Relaxed surfaces of ReRh2Ir2 (P3m1)

Miller indices refer to the conventional cell with roughly a = 2.7 Å, c = 10.9 Å. A slab's termination, or an adsorbate's site, needn't be the most stable one. Unless it was free, the lattice is the bulk crystal's, which may come from another functional.

A (0001) slab (2 Ir, 1 Re and 2 Rh atoms), relaxed in RPBE with the first atom held:
5
Lattice="2.7526 0 0 -1.3763 2.3838 0 0 0 23.3352" pbc="T T F"
Ir 0 1.589 11.752
Ir 1.376 0.795 7.296
Rh 0 0 9.475
Re 0 0 13.914
Rh 0 1.589 16.02

A (0001) slab with N added as an adsorbate (8 Ir, 1 N, 4 Re and 8 Rh atoms), relaxed in RPBE with the first 12 atoms held:
21
Lattice="5.5052 0 0 -2.7526 4.7677 0 0 0 23.3352" pbc="T T F"
Rh 0 1.589 6.065
Rh 2.753 1.589 6.065
Rh -1.376 3.973 6.065
Rh 1.376 3.973 6.065
Re 0 0 8.171
Re 2.753 0 8.171
Re -1.376 2.384 8.171
Re 1.376 2.384 8.171
Ir 0 1.589 10.333
Ir 2.753 1.589 10.333
Ir -1.376 3.973 10.333
Ir 1.376 3.973 10.333
Rh 0 0 12.592
Rh 2.753 0 12.626
Rh -1.376 2.384 12.592
Rh 1.376 2.384 12.592
Ir 2.753 3.178 14.742
Ir 1.434 0.761 14.908
Ir 4.071 0.761 14.908
Ir 0 3.245 14.908
N 0 1.589 15.96

A (0001) slab with N added as an adsorbate (8 Ir, 1 N, 4 Re and 8 Rh atoms), relaxed in RPBE with the first 12 atoms held:
21
Lattice="5.5052 0 0 -2.7526 4.7677 0 0 0 23.3352" pbc="T T F"
Rh 0 1.589 6.065
Rh 2.753 1.589 6.065
Rh -1.376 3.973 6.065
Rh 1.376 3.973 6.065
Re 0 0 8.171
Re 2.753 0 8.171
Re -1.376 2.384 8.171
Re 1.376 2.384 8.171
Ir 0 1.589 10.333
Ir 2.753 1.589 10.333
Ir -1.376 3.973 10.333
Ir 1.376 3.973 10.333
Rh 0 0.004 12.616
Rh 2.753 0 12.565
Rh -1.373 2.382 12.616
Rh 1.373 2.382 12.616
Ir 2.753 3.178 14.739
Ir 1.336 0.818 14.89
Ir 4.169 0.818 14.89
Ir 0 3.132 14.89
N 2.753 0 15.982

A (0001) slab with O added as an adsorbate (8 Ir, 1 O, 4 Re and 8 Rh atoms), relaxed in RPBE with the first 12 atoms held:
21
Lattice="5.5052 0 0 -2.7526 4.7677 0 0 0 23.3352" pbc="T T F"
Rh 0 1.589 6.065
Rh 2.753 1.589 6.065
Rh -1.376 3.973 6.065
Rh 1.376 3.973 6.065
Re 0 0 8.171
Re 2.753 0 8.171
Re -1.376 2.384 8.171
Re 1.376 2.384 8.171
Ir 0 1.589 10.333
Ir 2.753 1.589 10.333
Ir -1.376 3.973 10.333
Ir 1.376 3.973 10.333
Rh 2.755 0.001 12.594
Rh 5.503 0.001 12.594
Rh 1.376 2.384 12.617
Rh 4.129 2.382 12.594
Ir 4.129 0.795 14.747
Ir 1.376 0.872 14.876
Ir 0.067 3.14 14.876
Ir 2.686 3.14 14.876
O -1.376 3.973 16.068

A (0001) slab with O added as an adsorbate (8 Ir, 1 O, 4 Re and 8 Rh atoms), relaxed in RPBE with the first 12 atoms held:
21
Lattice="5.5052 0 0 -2.7526 4.7677 0 0 0 23.3352" pbc="T T F"
Rh 0 1.589 6.065
Rh 2.753 1.589 6.065
Rh -1.376 3.973 6.065
Rh 1.376 3.973 6.065
Re 0 0 8.171
Re 2.753 0 8.171
Re -1.376 2.384 8.171
Re 1.376 2.384 8.171
Ir 0 1.589 10.333
Ir 2.753 1.589 10.333
Ir -1.376 3.973 10.333
Ir 1.376 3.973 10.333
Rh 0 0 12.576
Rh 2.753 0.005 12.602
Rh 1.38 2.381 12.602
Rh 4.125 2.381 12.602
Ir 0 3.178 14.738
Ir 1.437 0.83 14.878
Ir 4.068 0.83 14.878
Ir 2.753 3.108 14.878
O 0 0 16.071

A (0001) slab with O added as an adsorbate (8 Ir, 1 O, 4 Re and 8 Rh atoms), relaxed in RPBE with the first 12 atoms held:
21
Lattice="5.5052 0 0 -2.7526 4.7677 0 0 0 23.3352" pbc="T T F"
Ir 1.376 0.795 6.046
Ir 4.129 0.795 6.046
Ir 0 3.178 6.046
Ir 2.753 3.178 6.046
Rh 0 0 8.225
Rh 2.753 0 8.225
Rh -1.376 2.384 8.225
Rh 1.376 2.384 8.225
Ir 0 1.589 10.502
Ir 2.753 1.589 10.502
Ir -1.376 3.973 10.502
Ir 1.376 3.973 10.502
Re 0 0 12.638
Re -1.362 2.392 12.687
Re 1.362 2.392 12.687
Re 0 4.752 12.687
Rh 0 1.581 14.819
Rh 2.753 1.589 14.78
Rh -1.383 3.977 14.819
Rh 1.383 3.977 14.819
O 0 0 16.145
